Relaxed structures from a DFT study of the 180° domain wall on (010) in polar orthorhombic (Pca21) Hf0.125Zr0.875O2

They can include metastable forms and reference structures, such as a clean host or a free molecule. Learned potentials proposed many of the starting structures, and made any amorphous part.

The alloy with the wall at one place (7 Hf, 112 O and 49 Zr atoms), relaxed in r2SCAN+rVV10:
168
Lattice="5.0777 5.2655 0.0004 -5.0777 5.2655 -0.0003 0.0023 0.0006 35.3206" pbc="T T T"
O 1.191 1.253 0.222
O 1.199 6.529 0.216
O -1.344 6.638 0.221
O 3.727 6.643 0.215
Zr -0.051 2.805 1.162
Zr -2.585 5.083 1.163
Zr 2.491 5.092 1.165
Zr -0.043 8.071 1.163
O 1.842 3.307 2.135
O -0.688 4.6 2.122
O 4.385 4.596 2.128
O 1.847 8.571 2.144
O -0.701 1.963 2.9
O -3.225 5.94 2.9
O 1.858 5.948 2.906
O -0.688 7.225 2.9
Zr -0.023 0.165 3.864
Zr -0.025 5.437 3.866
Zr -2.563 7.73 3.868
Hf 2.517 7.722 3.872
O -1.298 3.861 4.826
O -3.831 4.017 4.833
O 1.246 4.034 4.839
O -1.287 9.125 4.843
O 1.245 1.397 5.241
O 3.779 6.498 5.233
O 1.245 6.677 5.242
O -1.286 6.501 5.251
Zr -0.032 2.796 6.211
Zr -2.569 5.096 6.211
Zr 2.512 5.098 6.214
Hf -0.022 8.066 6.206
O 1.817 3.322 7.202
O -0.722 4.566 7.2
O 4.368 4.563 7.196
O 1.809 8.582 7.2
O -0.717 1.934 7.923
O 1.831 5.949 7.928
O -3.25 5.952 7.923
O -0.704 7.205 7.915
Zr -0.025 0.16 8.913
Zr -0.021 5.427 8.912
Zr -2.556 7.733 8.908
Zr 2.513 7.73 8.916
O -1.284 3.853 9.892
O -3.825 4.037 9.893
O 1.258 4.045 9.899
O -1.289 9.126 9.898
O 1.254 1.408 10.28
O -1.283 6.49 10.281
O 3.788 6.483 10.294
O 1.259 6.664 10.295
Zr -0.018 2.796 11.267
Zr -2.559 5.101 11.266
Hf 2.521 5.094 11.261
Zr -0.021 8.059 11.268
O 1.833 3.334 12.253
O -0.715 4.574 12.255
O 4.351 4.577 12.255
O 1.821 8.596 12.259
O -0.705 1.945 12.983
O -3.254 5.963 12.972
O 1.833 5.959 12.965
O -0.712 7.206 12.979
Zr -0.022 0.162 13.966
Zr -0.016 5.428 13.968
Zr -2.56 7.735 13.968
Zr 2.518 7.73 13.967
O -1.282 3.86 14.944
O -3.822 4.037 14.942
O 1.258 4.035 14.946
O -1.282 9.125 14.947
O 1.257 1.401 15.344
O -1.282 6.494 15.344
O 3.796 6.494 15.346
O 1.258 6.664 15.342
Zr -0.018 2.796 16.32
Zr -2.557 5.097 16.32
Zr 2.528 5.095 16.324
Zr -0.015 8.066 16.322
O 1.86 3.303 17.288
O -0.682 4.584 17.293
O 4.406 4.587 17.298
O 1.868 8.563 17.281
O -0.688 1.947 18.058
O -3.244 5.93 18.057
O 1.843 5.935 18.056
O -0.697 7.218 18.053
Hf -0.038 0.177 19.03
Zr -0.043 5.439 19.026
Zr -2.583 7.721 19.025
Zr 2.498 7.721 19.022
O 1.197 3.888 19.971
O -1.344 4.004 19.972
O 3.74 4.014 19.96
O 1.191 9.164 19.954
O 1.218 1.368 20.404
O -1.315 6.524 20.41
O 3.767 6.518 20.404
O 1.226 6.643 20.409
Zr 2.467 5.092 21.35
Zr -0.073 8.075 21.349
Zr -0.078 2.806 21.354
Zr -2.614 5.088 21.352
O -1.973 3.304 22.329
O 3.114 3.307 22.319
O 0.57 4.596 22.317
O 0.569 9.864 22.314
O 0.568 1.96 23.091
O -1.972 5.944 23.086
O 3.098 5.949 23.09
O 0.573 7.233 23.091
Zr -0.096 0.17 24.054
Zr -0.098 5.431 24.054
Zr -2.633 7.727 24.056
Hf 2.435 7.724 24.057
O 1.169 3.865 25.024
O -1.378 4.03 25.02
O 3.712 4.03 25.024
O 1.18 9.131 25.022
O 1.175 1.224 25.438
O 1.175 6.502 25.422
O -1.372 6.656 25.44
O 3.707 6.675 25.42
Zr -0.096 2.798 26.399
Hf -2.635 5.091 26.393
Zr 2.446 5.101 26.4
Zr -0.091 8.063 26.399
O -1.951 3.334 27.384
O 3.137 3.329 27.39
O 0.593 4.578 27.385
O 0.607 9.846 27.383
O 0.582 1.949 28.119
O -1.956 5.957 28.103
O 3.134 5.961 28.11
O 0.591 7.209 28.113
Zr -0.093 0.164 29.1
Zr -0.102 5.43 29.099
Zr -2.637 7.731 29.1
Zr 2.444 7.735 29.101
O 1.165 3.863 30.077
O -1.374 4.035 30.079
O 3.705 4.037 30.076
O 1.166 9.127 30.077
O 1.165 1.231 30.479
O 1.165 6.497 30.475
O -1.374 6.666 30.476
O 3.704 6.667 30.478
Zr -0.104 2.801 31.455
Zr -2.64 5.095 31.456
Zr 2.439 5.1 31.451
Zr -0.099 8.065 31.453
O -1.982 3.308 32.431
O 3.103 3.311 32.423
O 0.561 4.594 32.42
O 0.556 9.862 32.416
O 0.578 1.961 33.189
O -1.958 5.944 33.186
O 3.109 5.948 33.191
O 0.589 7.232 33.19
Zr -0.076 0.175 34.157
Zr -0.073 5.44 34.157
Zr -2.612 7.724 34.158
Hf 2.461 7.718 34.161
O -1.32 3.882 35.092
O -3.848 3.996 35.091
O 1.222 4.009 35.102
O -1.315 9.158 35.102

The alloy with the wall at one place (7 Hf, 112 O and 49 Zr atoms), relaxed in r2SCAN+rVV10:
168
Lattice="5.0777 5.2655 -0.0004 -5.0777 5.2655 0.0002 -0.0025 -0.0002 35.3212" pbc="T T T"
O -1.271 1.368 0.219
O -3.82 6.518 0.22
O 1.263 6.526 0.226
O -1.278 6.645 0.226
Zr 0.022 2.806 1.17
Zr -2.519 5.088 1.168
Zr 2.56 5.092 1.169
Zr 0.024 8.076 1.167
O -3.161 3.306 2.146
O 1.914 3.306 2.136
O -0.62 4.6 2.131
O -0.625 9.862 2.134
O -0.629 1.967 2.908
O -3.162 5.945 2.902
O 1.929 5.949 2.907
O -0.619 7.227 2.907
Zr 0.044 0.166 3.873
Zr 0.043 5.437 3.87
Zr -2.497 7.726 3.875
Hf 2.587 7.725 3.873
O -1.234 3.866 4.837
O -3.753 4.03 4.837
O 1.312 4.03 4.841
O -1.222 9.131 4.842
O 3.848 6.503 5.239
O 1.317 6.675 5.236
O 1.317 1.39 5.256
O -1.229 6.489 5.254
Zr 0.037 2.798 6.216
Hf -2.496 5.091 6.21
Zr 2.578 5.101 6.217
Zr 0.043 8.063 6.217
O -3.18 3.333 7.2
O 1.888 3.329 7.205
O -0.66 4.581 7.198
O -0.647 9.845 7.201
O -0.644 1.944 7.93
O -3.175 5.956 7.92
O 1.89 5.961 7.926
O -0.636 7.215 7.936
Zr 0.048 0.165 8.916
Zr 0.038 5.429 8.918
Zr -2.496 7.731 8.917
Zr 2.58 7.735 8.917
O -1.221 3.861 9.892
O -3.758 4.034 9.895
O 1.318 4.036 9.891
O -1.22 9.129 9.893
O 1.319 1.4 10.292
O -1.22 6.496 10.295
O 3.858 6.496 10.291
O 1.319 6.666 10.294
Zr 0.045 2.799 11.27
Zr -2.493 5.094 11.273
Zr 2.584 5.099 11.268
Zr 0.048 8.066 11.271
O -3.15 3.307 12.246
O 1.92 3.309 12.237
O -0.61 4.596 12.231
O -0.615 9.858 12.236
O -0.644 1.966 13.006
O -3.175 5.943 13.001
O 1.915 5.946 13.007
O -0.633 7.226 13.004
Zr 0.017 0.175 13.973
Zr 0.02 5.439 13.973
Zr -2.521 7.723 13.975
Hf 2.561 7.717 13.976
O 1.256 3.89 14.917
O -1.289 3.997 14.905
O 3.797 4.008 14.918
O 1.262 9.147 14.907
O 1.29 6.643 15.35
O 1.284 1.372 15.357
O -1.252 6.518 15.357
O 3.818 6.529 15.352
Zr -0.018 2.806 16.301
Zr -2.552 5.083 16.299
Zr 2.524 5.092 16.301
Zr -0.01 8.07 16.297
O -1.911 3.304 17.279
O 3.175 3.307 17.271
O 0.628 4.597 17.263
O 0.629 9.864 17.258
O 0.626 1.959 18.035
O -1.91 5.943 18.036
O 3.155 5.945 18.04
O 0.639 7.228 18.037
Zr -0.037 0.167 19
Zr -0.036 5.434 19.005
Zr -2.572 7.727 19.004
Hf 2.496 7.724 19.008
O 1.232 3.868 19.972
O -1.314 4.024 19.964
O 3.776 4.027 19.981
O 1.231 9.118 19.968
O -1.312 1.405 20.369
O -3.846 6.49 20.375
O 1.232 6.508 20.381
O -1.3 6.669 20.387
Zr -0.034 2.793 21.347
Zr -2.572 5.093 21.349
Zr 2.507 5.1 21.35
Hf -0.034 8.067 21.344
O -1.88 3.321 22.338
O 0.661 4.566 22.338
O -1.866 8.583 22.338
O 0.651 9.826 22.33
O 0.653 1.936 23.059
O -1.893 5.948 23.064
O 3.194 5.954 23.059
O 0.649 7.201 23.052
Zr -0.037 5.429 24.049
Zr -2.575 7.734 24.047
Zr -0.037 0.157 24.051
Zr 2.498 7.729 24.051
O 1.23 3.859 25.034
O -1.313 4.036 25.029
O 3.76 4.046 25.037
O 1.223 9.119 25.029
O -1.32 1.398 25.429
O -3.854 6.489 25.421
O 1.229 6.483 25.428
O -1.313 6.674 25.419
Zr -0.039 2.793 26.404
Zr -2.576 5.101 26.403
Hf 2.495 5.095 26.4
Zr -0.042 8.062 26.407
O -1.881 3.33 27.396
O 3.186 3.335 27.391
O 0.666 4.578 27.391
O 0.657 9.838 27.393
O 0.653 1.94 28.114
O -1.882 5.963 28.11
O 3.186 5.96 28.101
O 0.647 7.21 28.12
Zr -0.043 0.164 29.103
Zr -0.037 5.426 29.107
Zr -2.576 7.735 29.107
Zr 2.5 7.731 29.104
O 1.224 3.858 30.083
O -1.316 4.036 30.083
O 3.762 4.037 30.081
O 1.223 9.126 30.084
O -1.316 1.4 30.478
O -3.856 6.494 30.481
O 1.224 6.493 30.483
O -1.316 6.665 30.482
Zr -0.042 2.796 31.459
Zr -2.586 5.097 31.46
Zr 2.498 5.096 31.461
Zr -0.042 8.066 31.46
O -1.919 3.302 32.424
O 3.153 3.299 32.42
O 0.623 4.584 32.429
O 0.616 9.852 32.438
O 0.629 1.947 33.196
O -1.902 5.935 33.194
O 3.189 5.93 33.194
O 0.641 7.217 33.19
Hf -0.019 0.177 34.169
Zr -0.015 5.439 34.164
Zr -2.555 7.721 34.163
Zr 2.526 7.721 34.161
O -1.253 3.887 35.107
O -3.794 4.012 35.102
O 1.288 4.006 35.107
O -1.245 9.165 35.094

The alloy with the wall at one place (7 Hf, 112 O and 49 Zr atoms), relaxed in r2SCAN+rVV10:
168
Lattice="5.0777 5.2655 0 -5.0777 5.2655 0 -0.0048 -0.0008 35.3212" pbc="T T T"
O -1.274 1.368 0.221
O -3.823 6.518 0.221
O 1.26 6.526 0.227
O -1.281 6.645 0.228
Zr 0.018 2.807 1.17
Zr -2.523 5.089 1.169
Zr 2.557 5.092 1.169
Zr 0.021 8.077 1.168
O -3.162 3.305 2.144
O 1.913 3.305 2.135
O -0.621 4.602 2.129
O -0.626 9.864 2.132
O -0.632 1.969 2.912
O -3.164 5.944 2.905
O 1.927 5.947 2.91
O -0.622 7.229 2.91
Zr 0.037 0.167 3.875
Zr 0.036 5.439 3.871
Zr -2.504 7.726 3.876
Hf 2.58 7.724 3.875
O -1.242 3.871 4.832
O -3.761 4.025 4.831
O 1.304 4.026 4.836
O -1.23 9.137 4.835
O 3.841 6.511 5.245
O 1.31 6.669 5.241
O 1.31 1.383 5.262
O -1.236 6.497 5.259
Zr 0.033 2.803 6.213
Hf -2.5 5.087 6.207
Zr 2.573 5.098 6.214
Zr 0.038 8.068 6.214
O -3.157 3.316 7.176
O 1.912 3.312 7.181
O -0.638 4.598 7.176
O -0.622 9.863 7.175
O -3.161 5.937 7.94
O 1.903 5.94 7.947
O -0.631 1.965 7.952
O -0.623 7.236 7.958
Zr 0.019 0.175 8.916
Zr 0.011 5.439 8.918
Zr -2.525 7.72 8.916
Zr 2.551 7.725 8.917
O 1.252 3.89 9.861
O -1.287 4.006 9.865
O 3.793 4.01 9.861
O 1.254 9.156 9.862
O 1.282 1.373 10.299
O -1.257 6.523 10.304
O 3.82 6.526 10.301
O 1.282 6.639 10.301
Zr -0.02 2.806 11.248
Zr 2.522 5.092 11.246
Zr -0.016 8.073 11.246
Zr -2.555 5.088 11.251
O -1.911 3.307 12.228
O 3.174 3.309 12.219
O 0.63 4.596 12.213
O 0.628 9.863 12.212
O 0.626 1.96 12.982
O -1.913 5.945 12.984
O 3.157 5.95 12.985
O 0.636 7.228 12.985
Zr -0.041 0.17 13.95
Zr -0.04 5.432 13.95
Zr -2.578 7.731 13.953
Hf 2.493 7.723 13.953
O 1.225 3.866 14.925
O -1.319 4.024 14.916
O 3.766 4.035 14.926
O 1.232 9.124 14.915
O -1.316 1.409 15.32
O -3.851 6.493 15.326
O 1.234 6.499 15.319
O -1.308 6.666 15.329
Zr -0.041 2.796 16.3
Zr -2.572 5.095 16.299
Zr 2.504 5.103 16.301
Zr -0.03 8.062 16.299
O -1.891 3.326 17.3
O 3.198 3.33 17.293
O 0.65 4.577 17.285
O 0.65 9.844 17.28
O 0.657 1.942 18.01
O -1.88 5.962 18.012
O 3.187 5.965 18.016
O 0.671 7.211 18.011
Zr -0.036 0.164 18.997
Zr -0.035 5.431 19.001
Zr -2.571 7.733 19.001
Hf 2.499 7.729 19.006
O 1.23 3.861 19.977
O -1.316 4.032 19.969
O 3.775 4.036 19.987
O 1.229 9.11 19.974
O -1.315 1.411 20.363
O -3.849 6.486 20.369
O 1.229 6.503 20.375
O -1.303 6.675 20.381
Zr -0.036 2.793 21.348
Hf -0.036 8.067 21.346
Zr -2.574 5.095 21.35
Zr 2.504 5.102 21.351
O -1.878 3.323 22.341
O 0.663 4.566 22.341
O -1.864 8.585 22.34
O 0.652 9.826 22.334
O 0.652 7.2 23.049
O 0.656 1.935 23.058
O -1.89 5.951 23.063
O 3.197 5.956 23.058
Zr -0.037 5.43 24.049
Zr -2.575 7.735 24.047
Zr -0.037 0.157 24.051
Zr 2.498 7.73 24.051
O 1.23 3.859 25.036
O -1.313 4.037 25.03
O 3.76 4.047 25.038
O 1.223 9.119 25.03
O -1.321 1.398 25.429
O -3.855 6.489 25.421
O 1.228 6.484 25.428
O -1.314 6.675 25.419
Zr -0.039 2.794 26.404
Zr -2.576 5.101 26.404
Hf 2.494 5.095 26.4
Zr -0.042 8.062 26.407
O -1.882 3.33 27.397
O 3.185 3.335 27.391
O 0.665 4.578 27.391
O 0.656 9.838 27.394
O 0.652 1.94 28.115
O -1.883 5.963 28.111
O 3.185 5.961 28.102
O 0.646 7.21 28.121
Zr -0.045 0.164 29.103
Zr -0.038 5.426 29.107
Zr -2.577 7.735 29.107
Zr 2.498 7.732 29.105
O 1.222 3.859 30.083
O -1.317 4.037 30.083
O 3.76 4.037 30.082
O 1.221 9.127 30.085
O -1.318 1.4 30.479
O -3.858 6.495 30.481
O 1.222 6.494 30.484
O -1.317 6.665 30.483
Zr -0.043 2.796 31.46
Zr -2.588 5.097 31.46
Zr 2.496 5.097 31.461
Zr -0.044 8.067 31.46
O -1.922 3.302 32.424
O 3.15 3.299 32.42
O 0.62 4.585 32.43
O 0.613 9.853 32.438
O 0.626 1.947 33.197
O -1.905 5.935 33.195
O 3.186 5.93 33.196
O 0.638 7.218 33.191
Hf -0.022 0.177 34.169
Zr -0.018 5.439 34.164
Zr -2.558 7.722 34.163
Zr 2.523 7.721 34.161
O -1.258 3.887 35.107
O -3.799 4.012 35.102
O 1.282 4.005 35.107
O -1.251 9.165 35.094

The alloy with the wall at one place (7 Hf, 112 O and 49 Zr atoms), relaxed in r2SCAN+rVV10:
168
Lattice="5.0777 5.2655 0 -5.0777 5.2655 0 -0.0048 -0.0008 35.3212" pbc="T T T"
O 1.188 1.251 0.215
O 1.193 6.525 0.221
O -1.348 6.643 0.222
O 3.736 6.632 0.214
Zr -0.048 2.804 1.164
Zr -2.589 5.087 1.162
Zr 2.491 5.091 1.163
Zr -0.045 8.075 1.162
O 1.844 3.305 2.132
O -0.69 4.598 2.126
O 4.383 4.595 2.129
O 1.847 8.571 2.141
O -0.698 1.965 2.903
O -3.231 5.944 2.897
O 1.86 5.948 2.902
O -0.688 7.226 2.902
Zr -0.024 0.164 3.867
Zr -0.025 5.435 3.864
Zr -2.565 7.725 3.869
Hf 2.519 7.724 3.868
O -1.302 3.864 4.834
O -3.821 4.029 4.832
O 1.245 4.03 4.837
O -1.29 9.129 4.837
O -1.297 6.487 5.249
O 3.78 6.5 5.234
O 1.25 6.675 5.231
O 1.249 1.389 5.251
Zr -0.03 2.796 6.211
Hf -2.564 5.09 6.205
Zr 2.51 5.1 6.212
Zr -0.025 8.062 6.212
O 1.816 3.331 7.204
O -0.733 4.577 7.197
O 4.359 4.575 7.2
O 1.826 8.601 7.199
O -0.714 1.941 7.923
O -3.244 5.958 7.913
O 1.82 5.962 7.919
O -0.705 7.212 7.929
Zr -0.015 0.162 8.911
Zr -0.025 5.426 8.912
Zr -2.559 7.732 8.912
Zr 2.517 7.736 8.913
O -1.283 3.854 9.897
O -3.82 4.04 9.9
O 1.255 4.042 9.895
O -1.282 9.121 9.897
O 1.256 1.408 10.284
O -1.283 6.487 10.287
O 3.795 6.487 10.283
O 1.256 6.673 10.287
Zr -0.022 2.793 11.271
Zr -2.559 5.099 11.274
Zr 2.517 5.103 11.269
Zr -0.018 8.06 11.272
O 1.823 3.328 12.263
O -0.707 4.577 12.255
O 4.365 4.574 12.26
O 1.831 8.592 12.272
O -0.732 1.943 12.982
O -3.263 5.964 12.98
O 1.827 5.967 12.984
O -0.721 7.205 12.981
Zr -0.027 0.161 13.972
Zr -0.025 5.43 13.971
Zr -2.566 7.733 13.975
Hf 2.517 7.725 13.975
O -1.295 3.854 14.938
O -3.823 4.025 14.94
O 1.248 4.036 14.949
O -1.289 9.127 14.949
O -1.289 6.495 15.348
O 3.782 6.5 15.342
O 1.254 6.671 15.343
O 1.247 1.397 15.352
Zr -0.028 2.799 16.322
Zr -2.562 5.09 16.322
Zr 2.514 5.099 16.325
Zr -0.018 8.063 16.322
O 1.853 3.309 17.292
O -0.677 4.597 17.28
O 4.396 4.595 17.285
O 1.859 8.572 17.299
O -0.712 1.965 18.058
O -3.238 5.938 18.058
O 1.845 5.947 18.063
O -0.701 7.226 18.058
Zr -0.049 0.173 19.023
Zr -0.049 5.443 19.025
Zr -2.589 7.721 19.026
Hf 2.491 7.718 19.034
O 1.19 3.89 19.967
O -1.357 4.001 19.951
O 3.736 4.001 19.973
O 1.189 9.141 19.964
O 1.216 1.37 20.408
O -1.314 6.526 20.421
O 3.748 6.525 20.399
O 1.216 6.65 20.41
Zr -0.085 2.805 21.348
Zr -2.624 5.084 21.348
Zr 2.457 5.088 21.349
Hf -0.085 8.074 21.342
O -1.973 3.299 22.313
O 3.117 3.296 22.314
O 0.567 4.587 22.316
O 0.558 9.846 22.309
O 0.55 1.955 23.085
O -1.996 5.929 23.089
O 3.091 5.935 23.084
O 0.547 7.22 23.077
Zr -2.646 7.728 24.049
Zr -0.108 0.161 24.052
Zr -0.108 5.434 24.05
Zr 2.427 7.724 24.052
O 1.163 3.867 25.026
O -1.38 4.026 25.021
O 3.692 4.037 25.029
O 1.156 9.126 25.022
O 1.157 1.228 25.426
O 1.162 6.489 25.432
O -1.38 6.667 25.424
O 3.691 6.656 25.433
Zr -0.106 2.794 26.398
Zr -2.643 5.098 26.398
Hf 2.427 5.092 26.395
Zr -0.108 8.063 26.402
O -1.953 3.327 27.389
O 3.114 3.332 27.384
O 0.594 4.579 27.384
O 0.585 9.839 27.387
O 0.578 1.942 28.114
O -1.957 5.959 28.109
O 3.112 5.957 28.101
O 0.572 7.212 28.12
Zr -0.113 0.164 29.098
Zr -0.107 5.426 29.102
Zr -2.646 7.733 29.102
Zr 2.43 7.73 29.1
O 1.154 3.859 30.077
O -1.385 4.034 30.077
O 3.692 4.035 30.076
O 1.153 9.127 30.079
O 1.152 1.229 30.477
O 1.154 6.493 30.479
O -1.385 6.663 30.478
O 3.692 6.663 30.474
Zr -0.111 2.795 31.454
Zr -2.655 5.095 31.454
Zr 2.428 5.095 31.455
Zr -0.112 8.065 31.455
O -1.989 3.301 32.419
O 3.083 3.297 32.415
O 0.553 4.583 32.424
O 0.546 9.851 32.433
O 0.558 1.946 33.191
O -1.972 5.933 33.19
O 3.118 5.928 33.19
O 0.57 7.216 33.186
Hf -0.089 0.175 34.163
Zr -0.085 5.438 34.159
Zr -2.626 7.72 34.157
Zr 2.456 7.719 34.155
O -1.325 3.885 35.102
O -3.866 4.01 35.097
O 1.216 4.004 35.101
O -1.317 9.163 35.088

The alloy with the wall at one place (7 Hf, 112 O and 49 Zr atoms), relaxed in r2SCAN+rVV10:
168
Lattice="5.0777 5.2655 0 -5.0777 5.2655 0 -0.0048 -0.0008 35.3212" pbc="T T T"
O 1.191 1.252 0.216
O 1.197 6.525 0.222
O -1.345 6.644 0.222
O 3.74 6.633 0.215
Zr -0.045 2.805 1.164
Zr -2.585 5.088 1.162
Zr 2.494 5.091 1.163
Zr -0.042 8.076 1.162
O 1.848 3.306 2.131
O -0.686 4.6 2.125
O 4.387 4.596 2.129
O 1.851 8.572 2.14
O -0.694 1.967 2.903
O -3.227 5.945 2.897
O 1.864 5.949 2.902
O -0.684 7.227 2.902
Zr -0.02 0.166 3.867
Zr -0.022 5.437 3.863
Zr -2.561 7.727 3.868
Hf 2.523 7.725 3.868
O -1.299 3.865 4.833
O -3.818 4.031 4.832
O 1.248 4.031 4.836
O -1.286 9.131 4.837
O -1.293 6.489 5.249
O 3.784 6.502 5.234
O 1.253 6.677 5.231
O 1.253 1.391 5.251
Zr -0.027 2.798 6.211
Hf -2.561 5.092 6.205
Zr 2.513 5.102 6.212
Zr -0.022 8.063 6.211
O 1.819 3.333 7.204
O -0.729 4.579 7.197
O 4.362 4.577 7.199
O 1.829 8.603 7.199
O -0.71 1.943 7.922
O -3.241 5.96 7.913
O 1.823 5.965 7.919
O -0.702 7.214 7.928
Zr -0.012 0.164 8.91
Zr -0.022 5.428 8.912
Zr -2.556 7.734 8.911
Zr 2.52 7.738 8.912
O -1.281 3.856 9.897
O -3.817 4.043 9.9
O 1.258 4.044 9.895
O -1.279 9.123 9.898
O 1.259 1.411 10.283
O -1.28 6.489 10.286
O 3.798 6.489 10.282
O 1.259 6.676 10.286
Zr -0.02 2.795 11.27
Zr -2.557 5.102 11.274
Zr 2.519 5.107 11.268
Zr -0.015 8.062 11.271
O 1.821 3.333 12.265
O -0.709 4.577 12.257
O 4.363 4.574 12.262
O 1.829 8.597 12.274
O -0.732 1.944 12.979
O -3.262 5.969 12.976
O 1.827 5.972 12.982
O -0.721 7.206 12.978
Zr -0.022 0.163 13.971
Zr -0.021 5.431 13.969
Zr -2.561 7.738 13.973
Hf 2.521 7.729 13.974
O -1.29 3.851 14.944
O -3.818 4.034 14.947
O 1.253 4.045 14.956
O -1.284 9.124 14.956
O 1.251 1.407 15.346
O -1.285 6.489 15.343
O 3.786 6.494 15.336
O 1.258 6.681 15.339
Zr -0.027 2.797 16.326
Zr -2.562 5.098 16.325
Zr 2.514 5.106 16.328
Zr -0.018 8.061 16.326
O 1.822 3.33 17.319
O -0.707 4.582 17.306
O 4.364 4.578 17.312
O 1.828 8.593 17.327
O -0.735 1.946 18.037
O -3.26 5.961 18.037
O 1.823 5.969 18.043
O -0.722 7.208 18.036
Zr -0.029 0.164 19.024
Zr -0.031 5.435 19.028
Zr -2.569 7.735 19.029
Hf 2.51 7.727 19.032
O -1.302 3.86 19.988
O -3.834 4.022 19.996
O 1.244 4.038 20.001
O -1.29 9.123 20.005
O 1.243 1.396 20.402
O -1.288 6.505 20.413
O 3.777 6.501 20.393
O 1.244 6.677 20.404
Zr -0.031 2.8 21.372
Zr -2.567 5.094 21.373
Zr 2.514 5.095 21.375
Hf -0.02 8.071 21.368
O 1.846 3.305 22.341
O -0.692 4.585 22.338
O 4.397 4.583 22.335
O 1.839 8.564 22.339
O -0.703 1.955 23.107
O -3.234 5.933 23.11
O 1.843 5.931 23.113
O -0.69 7.226 23.098
Zr -0.052 0.171 24.079
Zr -0.051 5.442 24.074
Zr -2.585 7.723 24.074
Zr 2.486 7.719 24.08
O 1.196 3.896 25.024
O -1.348 4.004 25.016
O 3.725 4.01 25.024
O 1.187 9.151 25.02
O 1.217 1.375 25.457
O -1.32 6.524 25.456
O 3.752 6.515 25.467
O 1.223 6.63 25.473
Zr -0.081 2.808 26.402
Zr -2.621 5.089 26.402
Hf 2.451 5.085 26.397
Zr -0.085 8.072 26.407
O -1.97 3.308 27.372
O 3.096 3.313 27.366
O 0.578 4.6 27.369
O 0.567 9.861 27.369
O 0.552 1.96 28.141
O -1.983 5.942 28.137
O 3.084 5.939 28.13
O 0.545 7.231 28.149
Zr -0.111 0.168 29.105
Zr -0.104 5.431 29.109
Zr -2.643 7.729 29.107
Zr 2.433 7.726 29.106
O 1.161 3.867 30.075
O -1.379 4.027 30.075
O 3.699 4.028 30.073
O 1.159 9.135 30.076
O 1.159 1.235 30.485
O 1.161 6.499 30.489
O -1.379 6.659 30.487
O 3.699 6.659 30.483
Zr -0.104 2.797 31.455
Zr -2.649 5.095 31.454
Zr 2.435 5.094 31.456
Zr -0.105 8.067 31.455
O -1.987 3.3 32.417
O 3.085 3.296 32.414
O 0.555 4.585 32.423
O 0.548 9.853 32.432
O 0.559 1.949 33.195
O -1.972 5.931 33.193
O 3.118 5.927 33.194
O 0.57 7.219 33.189
Hf -0.086 0.176 34.164
Zr -0.082 5.439 34.159
Zr -2.622 7.72 34.157
Zr 2.459 7.72 34.156
O -1.322 3.886 35.102
O -3.862 4.011 35.097
O 1.219 4.005 35.101
O -1.314 9.163 35.089
